Relaxed crystal structures

Cs2LiBiF6 (Fm-3m), relaxed in HSE06:
{"group": "Fm-3m", "cell": {"a": 8.989}, "sites": [["Cs", "8c", 0.25, 0.25, 0.25], ["Li", "4a", 0, 0, 0], ["Bi", "4b", 0.5, 0.5, 0.5], ["F", "24e", 0.247, 0, 0]]}

Rb2LiBiF6 (P4/mmm), relaxed in HSE06:
{"group": "P4/mmm", "cell": {"a": 4.016, "c": 10.557}, "sites": [["Rb", "2h", 0.5, 0.5, 0.313], ["Li", "1b", 0, 0, 0.5], ["Bi", "1a", 0, 0, 0], ["F", "4i", 0, 0.5, 0.1236], ["F", "2e", 0, 0.5, 0.5]]}

CsK2BiF6 (Pmmm), relaxed in HSE06:
{"group": "Pmmm", "cell": {"a": 7.677, "b": 6.403, "c": 4.016}, "sites": [["K", "2l", 0.2275, 0.5, 0.5], ["Cs", "1d", 0.5, 0, 0.5], ["Bi", "1a", 0, 0, 0], ["F", "4y", 0.25, 0.2229, 0], ["F", "2n", 0, 0.2028, 0.5]]}

CsRb2BiF6 (Pmmm), relaxed in HSE06:
{"group": "Pmmm", "cell": {"a": 4.082, "b": 6.676, "c": 7.63}, "sites": [["Cs", "1a", 0, 0, 0], ["Rb", "2r", 0, 0.5, 0.2634], ["Bi", "1d", 0.5, 0, 0.5], ["F", "2n", 0, 0.1931, 0.5], ["F", "4v", 0.5, 0.2135, 0.2494]]}

CsTl2BiF6 (Pmmm), relaxed in HSE06:
{"group": "Pmmm", "cell": {"a": 7.686, "b": 6.549, "c": 4.114}, "sites": [["Tl", "2l", 0.2465, 0.5, 0.5], ["Cs", "1d", 0.5, 0, 0.5], ["Bi", "1a", 0, 0, 0], ["F", "4y", 0.2446, 0.2148, 0], ["F", "2n", 0, 0.2017, 0.5]]}

CsK2BiF6 (Cmmm), relaxed in HSE06:
{"group": "Cmmm", "cell": {"a": 7.618, "b": 12.67, "c": 4.007}, "sites": [["K", "4f", 0.25, 0.25, 0.5], ["Cs", "2c", 0.5, 0, 0.5], ["Bi", "2a", 0, 0, 0], ["F", "8p", 0.2532, 0.1115, 0], ["F", "4j", 0, 0.1043, 0.5]]}

Rb2KBiF6 (C2/m), relaxed in HSE06:
{"group": "I2/m", "cell": {"a": 6.721, "b": 6.699, "c": 9.476, "beta": 89.03}, "sites": [["Rb", "4i", 0.5203, 0, 0.2525], ["K", "2c", 0.5, 0.5, 0], ["Bi", "2a", 0, 0, 0], ["F", "4i", 0.1066, 0, 0.2256], ["F", "8j", 0.2275, 0.2353, 0.9387]]}
